Relaxed crystal structures

AgSn2Bi3 (P4/mmm), relaxed in r2SCAN+rVV10:
{"group": "P4/mmm", "cell": {"a": 3.139, "c": 18.261}, "sites": [["Ag", "1a", 0, 0, 0], ["Sn", "2g", 0, 0, 0.15], ["Bi", "1b", 0, 0, 0.5], ["Bi", "2g", 0, 0, 0.3212]]}

AgSn2Bi3 (Imm2), relaxed in r2SCAN+rVV10:
{"group": "Imm2", "cell": {"a": 13.886, "b": 4.71, "c": 6.749}, "sites": [["Ag", "2a", 0, 0, 0], ["Sn", "4c", 0.3308, 0, -0.0397], ["Bi", "2b", 0, 0.5, 0.2083], ["Bi", "4c", 0.3466, 0.5, 0.2248]]}

AgSn2Bi3 (P4bm), relaxed in r2SCAN+rVV10:
{"group": "P4bm", "cell": {"a": 6.613, "c": 15.76}, "sites": [["Sn", "4c", 0.1643, 0.6643, 0], ["Ag", "2a", 0, 0, 0.0925], ["Sn", "4c", 0.3425, 0.8425, 0.1922], ["Ag", "2a", 0, 0, 0.2885], ["Bi", "4c", 0.3263, 0.8263, 0.4039], ["Bi", "4c", 0.2652, 0.7652, 0.6057], ["Bi", "4c", 0.2688, 0.7688, 0.8124]]}

AgPbSn2Bi2 (P4bm), no spin, relaxed in r2SCAN+rVV10:
{"group": "P4bm", "cell": {"a": 6.616, "c": 15.611}, "sites": [["Sn", "4c", 0.1628, 0.6628, 0], ["Ag", "2a", 0, 0, 0.0921], ["Sn", "4c", 0.3419, 0.8419, 0.1937], ["Ag", "2a", 0, 0, 0.2874], ["Pb", "4c", 0.1769, 0.6769, 0.4009], ["Bi", "4c", 0.2575, 0.7575, 0.6008], ["Bi", "4c", 0.2514, 0.7514, 0.8084]]}

AgSn2Bi3 (P-3m1), relaxed in r2SCAN+rVV10:
{"group": "P-3m1", "cell": {"a": 4.365, "c": 10.501}, "sites": [["Ag", "1a", 0, 0, 0], ["Bi", "2d", "1/3", "2/3", 0.1469], ["Sn", "2d", "2/3", "1/3", 0.3219], ["Bi", "1b", 0, 0, 0.5]]}

AgSn2Bi3 (P3m1), relaxed in r2SCAN+rVV10:
{"group": "P3m1", "cell": {"a": 4.583, "c": 41.722}, "sites": [["Ag", "1a", 0, 0, 0], ["Ag", "1b", "1/3", "2/3", 0.0281], ["Ag", "1c", "2/3", "1/3", 0.0414], ["Ag", "1a", 0, 0, 0.0668], ["Sn", "1b", "1/3", "2/3", 0.0986], ["Sn", "1c", "2/3", "1/3", 0.128], ["Sn", "1c", "2/3", "1/3", 0.1974], ["Sn", "1a", 0, 0, 0.2206], ["Sn", "1a", 0, 0, 0.2886], ["Sn", "1b", "1/3", "2/3", 0.3115], ["Sn", "1b", "1/3", "2/3", 0.3792], ["Bi", "1c", "2/3", "1/3", 0.4108], ["Bi", "1a", 0, 0, 0.4695], ["Bi", "1b", "1/3", "2/3", 0.5074], ["Bi", "1c", "2/3", "1/3", 0.564], ["Bi", "1a", 0, 0, 0.602], ["Bi", "1b", "1/3", "2/3", 0.658], ["Bi", "1c", "2/3", "1/3", 0.6961], ["Bi", "1a", 0, 0, 0.7514], ["Bi", "1b", "1/3", "2/3", 0.7896], ["Bi", "1c", "2/3", "1/3", 0.8439], ["Bi", "1a", 0, 0, 0.8824], ["Bi", "1b", "1/3", "2/3", 0.9352], ["Sn", "1c", "2/3", "1/3", 0.9716]]}

AgSn2Bi3 (P3m1), relaxed in r2SCAN+rVV10:
{"group": "P3m1", "cell": {"a": 4.565, "c": 138.297}, "sites": [["Ag", "1a", 0, 0, 0], ["Ag", "1b", "1/3", "2/3", 0.0065], ["Ag", "1c", "2/3", "1/3", 0.0136], ["Ag", "1a", 0, 0, 0.0204], ["Ag", "1b", "1/3", "2/3", 0.0271], ["Ag", "1c", "2/3", "1/3", 0.0338], ["Ag", "1a", 0, 0, 0.0407], ["Ag", "1b", "1/3", "2/3", 0.0479], ["Ag", "1c", "2/3", "1/3", 0.0541], ["Ag", "1a", 0, 0, 0.0609], ["Ag", "1b", "1/3", "2/3", 0.0688], ["Ag", "1c", "2/3", "1/3", 0.0743], ["Ag", "1a", 0, 0, 0.081], ["Sn", "1b", "1/3", "2/3", 0.0908], ["Sn", "1c", "2/3", "1/3", 0.0999], ["Sn", "1c", "2/3", "1/3", 0.1206], ["Sn", "1a", 0, 0, 0.1278], ["Sn", "1a", 0, 0, 0.1482], ["Sn", "1b", "1/3", "2/3", 0.1553], ["Sn", "1b", "1/3", "2/3", 0.1757], ["Sn", "1c", "2/3", "1/3", 0.1827], ["Sn", "1c", "2/3", "1/3", 0.2032], ["Sn", "1a", 0, 0, 0.2102], ["Sn", "1a", 0, 0, 0.2306], ["Sn", "1b", "1/3", "2/3", 0.2377], ["Sn", "1b", "1/3", "2/3", 0.2581], ["Sn", "1c", "2/3", "1/3", 0.2651], ["Sn", "1c", "2/3", "1/3", 0.2855], ["Sn", "1a", 0, 0, 0.2926], ["Sn", "1a", 0, 0, 0.313], ["Sn", "1b", "1/3", "2/3", 0.32], ["Sn", "1b", "1/3", "2/3", 0.3404], ["Sn", "1c", "2/3", "1/3", 0.3475], ["Sn", "1c", "2/3", "1/3", 0.3679], ["Sn", "1a", 0, 0, 0.3749], ["Sn", "1a", 0, 0, 0.3954], ["Sn", "1b", "1/3", "2/3", 0.4023], ["Sn", "1b", "1/3", "2/3", 0.4227], ["Bi", "1c", "2/3", "1/3", 0.4323], ["Bi", "1a", 0, 0, 0.4503], ["Bi", "1b", "1/3", "2/3", 0.4617], ["Bi", "1c", "2/3", "1/3", 0.479], ["Bi", "1a", 0, 0, 0.4905], ["Bi", "1b", "1/3", "2/3", 0.5076], ["Bi", "1c", "2/3", "1/3", 0.5191], ["Bi", "1a", 0, 0, 0.5362], ["Bi", "1b", "1/3", "2/3", 0.5478], ["Bi", "1c", "2/3", "1/3", 0.5648], ["Bi", "1a", 0, 0, 0.5764], ["Bi", "1b", "1/3", "2/3", 0.5935], ["Bi", "1c", "2/3", "1/3", 0.605], ["Bi", "1a", 0, 0, 0.6221], ["Bi", "1b", "1/3", "2/3", 0.6336], ["Bi", "1c", "2/3", "1/3", 0.6507], ["Bi", "1a", 0, 0, 0.6622], ["Bi", "1b", "1/3", "2/3", 0.6793], ["Bi", "1c", "2/3", "1/3", 0.6908], ["Bi", "1a", 0, 0, 0.7079], ["Bi", "1b", "1/3", "2/3", 0.7194], ["Bi", "1c", "2/3", "1/3", 0.7365], ["Bi", "1a", 0, 0, 0.748], ["Bi", "1b", "1/3", "2/3", 0.7651], ["Bi", "1c", "2/3", "1/3", 0.7766], ["Bi", "1a", 0, 0, 0.7937], ["Bi", "1b", "1/3", "2/3", 0.8052], ["Bi", "1c", "2/3", "1/3", 0.8223], ["Bi", "1a", 0, 0, 0.8338], ["Bi", "1b", "1/3", "2/3", 0.8509], ["Bi", "1c", "2/3", "1/3", 0.8624], ["Bi", "1a", 0, 0, 0.8795], ["Bi", "1b", "1/3", "2/3", 0.891], ["Bi", "1c", "2/3", "1/3", 0.908], ["Bi", "1a", 0, 0, 0.9197], ["Bi", "1b", "1/3", "2/3", 0.9365], ["Bi", "1c", "2/3", "1/3", 0.9483], ["Bi", "1a", 0, 0, 0.9649], ["Bi", "1b", "1/3", "2/3", 0.977], ["Sn", "1c", "2/3", "1/3", 0.9927]]}

AgSn2Bi3 (P-3m1), relaxed in r2SCAN+rVV10:
{"group": "P-3m1", "cell": {"a": 4.615, "c": 40.958}, "sites": [["Ag", "2d", "2/3", "1/3", 0.0095], ["Ag", "2c", 0, 0, 0.0339], ["Sn", "2d", "1/3", "2/3", 0.0615], ["Bi", "2d", "2/3", "1/3", 0.0983], ["Bi", "2c", 0, 0, 0.1515], ["Bi", "2d", "1/3", "2/3", 0.1902], ["Bi", "2d", "2/3", "1/3", 0.2451], ["Bi", "2c", 0, 0, 0.2834], ["Bi", "2d", "1/3", "2/3", 0.3415], ["Sn", "2d", "2/3", "1/3", 0.3733], ["Sn", "2d", "2/3", "1/3", 0.4423], ["Sn", "2c", 0, 0, 0.4654]]}

AgSn2Bi3 (R-3m), relaxed in r2SCAN+rVV10:
{"group": "R-3m", "cell": {"a": 4.597, "c": 126.922}, "sites": [["Ag", "6c", 0, 0, 0.6726], ["Ag", "6c", 0, 0, 0.0116], ["Sn", "6c", 0, 0, 0.3503], ["Sn", "6c", 0, 0, 0.3725], ["Sn", "6c", 0, 0, 0.7133], ["Sn", "6c", 0, 0, 0.7356], ["Bi", "6c", 0, 0, 0.0792], ["Bi", "6c", 0, 0, 0.4318], ["Bi", "6c", 0, 0, 0.7775], ["Bi", "6c", 0, 0, 0.1295], ["Bi", "6c", 0, 0, 0.4753], ["Bi", "6c", 0, 0, 0.8271]]}

AgSn2Bi3 (R3m), relaxed in r2SCAN+rVV10:
{"group": "R3m", "cell": {"a": 4.583, "c": 127.557}, "sites": [["Ag", "3a", 0, 0, 0], ["Ag", "3a", 0, 0, 0.3388], ["Ag", "3a", 0, 0, 0.6822], ["Ag", "3a", 0, 0, 0.0227], ["Sn", "3a", 0, 0, 0.3614], ["Sn", "3a", 0, 0, 0.3835], ["Sn", "3a", 0, 0, 0.7244], ["Sn", "3a", 0, 0, 0.7466], ["Sn", "3a", 0, 0, 0.0874], ["Sn", "3a", 0, 0, 0.1096], ["Sn", "3a", 0, 0, 0.4504], ["Sn", "3a", 0, 0, 0.4726], ["Bi", "3a", 0, 0, 0.8162], ["Bi", "3a", 0, 0, 0.1688], ["Bi", "3a", 0, 0, 0.5145], ["Bi", "3a", 0, 0, 0.8665], ["Bi", "3a", 0, 0, 0.2122], ["Bi", "3a", 0, 0, 0.564], ["Bi", "3a", 0, 0, 0.9098], ["Bi", "3a", 0, 0, 0.2616], ["Bi", "3a", 0, 0, 0.6074], ["Bi", "3a", 0, 0, 0.9593], ["Bi", "3a", 0, 0, 0.3052], ["Bi", "3a", 0, 0, 0.6582]]}

AgSn2Bi3 (P3m1), relaxed in r2SCAN+rVV10:
{"group": "P3m1", "cell": {"a": 4.567, "c": 128.061}, "sites": [["Ag", "1a", 0, 0, 0], ["Ag", "1b", "1/3", "2/3", 0.0069], ["Ag", "1c", "2/3", "1/3", 0.0144], ["Ag", "1a", 0, 0, 0.022], ["Ag", "1b", "1/3", "2/3", 0.0292], ["Ag", "1c", "2/3", "1/3", 0.0365], ["Ag", "1a", 0, 0, 0.0438], ["Ag", "1b", "1/3", "2/3", 0.0516], ["Ag", "1c", "2/3", "1/3", 0.0585], ["Ag", "1a", 0, 0, 0.0654], ["Ag", "1b", "1/3", "2/3", 0.0741], ["Ag", "1c", "2/3", "1/3", 0.081], ["Sn", "1a", 0, 0, 0.0876], ["Sn", "1a", 0, 0, 0.1096], ["Sn", "1b", "1/3", "2/3", 0.1172], ["Sn", "1b", "1/3", "2/3", 0.1393], ["Sn", "1c", "2/3", "1/3", 0.1469], ["Sn", "1c", "2/3", "1/3", 0.1689], ["Sn", "1a", 0, 0, 0.1765], ["Sn", "1a", 0, 0, 0.1986], ["Sn", "1b", "1/3", "2/3", 0.2061], ["Sn", "1b", "1/3", "2/3", 0.2282], ["Sn", "1c", "2/3", "1/3", 0.2358], ["Sn", "1c", "2/3", "1/3", 0.2578], ["Sn", "1a", 0, 0, 0.2654], ["Sn", "1a", 0, 0, 0.2875], ["Sn", "1b", "1/3", "2/3", 0.295], ["Sn", "1b", "1/3", "2/3", 0.3171], ["Sn", "1c", "2/3", "1/3", 0.3247], ["Sn", "1c", "2/3", "1/3", 0.3467], ["Sn", "1a", 0, 0, 0.3543], ["Sn", "1a", 0, 0, 0.3764], ["Sn", "1b", "1/3", "2/3", 0.3839], ["Sn", "1b", "1/3", "2/3", 0.406], ["Sn", "1c", "2/3", "1/3", 0.4136], ["Sn", "1c", "2/3", "1/3", 0.4356], ["Bi", "1a", 0, 0, 0.446], ["Bi", "1b", "1/3", "2/3", 0.4653], ["Bi", "1c", "2/3", "1/3", 0.4777], ["Bi", "1a", 0, 0, 0.4963], ["Bi", "1b", "1/3", "2/3", 0.5088], ["Bi", "1c", "2/3", "1/3", 0.5272], ["Bi", "1a", 0, 0, 0.5397], ["Bi", "1b", "1/3", "2/3", 0.5581], ["Bi", "1c", "2/3", "1/3", 0.5706], ["Bi", "1a", 0, 0, 0.589], ["Bi", "1b", "1/3", "2/3", 0.6015], ["Bi", "1c", "2/3", "1/3", 0.6199], ["Bi", "1a", 0, 0, 0.6324], ["Bi", "1b", "1/3", "2/3", 0.6508], ["Bi", "1c", "2/3", "1/3", 0.6633], ["Bi", "1a", 0, 0, 0.6817], ["Bi", "1b", "1/3", "2/3", 0.6941], ["Bi", "1c", "2/3", "1/3", 0.7126], ["Bi", "1a", 0, 0, 0.725], ["Bi", "1b", "1/3", "2/3", 0.7435], ["Bi", "1c", "2/3", "1/3", 0.7559], ["Bi", "1a", 0, 0, 0.7744], ["Bi", "1b", "1/3", "2/3", 0.7868], ["Bi", "1c", "2/3", "1/3", 0.8052], ["Bi", "1a", 0, 0, 0.8177], ["Bi", "1b", "1/3", "2/3", 0.8361], ["Bi", "1c", "2/3", "1/3", 0.8486], ["Bi", "1a", 0, 0, 0.867], ["Bi", "1b", "1/3", "2/3", 0.8795], ["Bi", "1c", "2/3", "1/3", 0.8978], ["Bi", "1a", 0, 0, 0.9104], ["Bi", "1b", "1/3", "2/3", 0.9288], ["Bi", "1c", "2/3", "1/3", 0.9413], ["Bi", "1a", 0, 0, 0.9597], ["Bi", "1b", "1/3", "2/3", 0.9724], ["Bi", "1c", "2/3", "1/3", 0.9908]]}

AgSn2 (I4/mcm), no spin, relaxed in r2SCAN+rVV10:
{"group": "I4/mcm", "cell": {"a": 6.945, "c": 5.788}, "sites": [["Ag", "4a", 0, 0, 0.25], ["Sn", "8h", 0.1564, 0.6564, 0]]}

AgSn2Bi3 (P21/m), relaxed in r2SCAN+rVV10:
{"group": "P2_1/m", "cell": {"a": 7.783, "b": 4.436, "c": 21.169, "beta": 95.77}, "sites": [["Ag", "2e", 0.0357, 0.25, 0.3977], ["Ag", "2e", 0.7541, 0.25, 0.5497], ["Sn", "2e", 0.1346, 0.25, 0.5372], ["Sn", "2e", 0.4794, 0.25, 0.4467], ["Sn", "2e", 0.6867, 0.25, 0.3334], ["Sn", "2e", 0.7975, 0.25, 0.6813], ["Bi", "2e", 0.0011, 0.25, 0.2529], ["Bi", "2e", 0.2057, 0.25, 0.8654], ["Bi", "2e", 0.2935, 0.25, 0.1386], ["Bi", "2e", 0.475, 0.25, 0.744], ["Bi", "2e", 0.6045, 0.25, 0.058], ["Bi", "2e", 0.8884, 0.25, 0.9417]]}
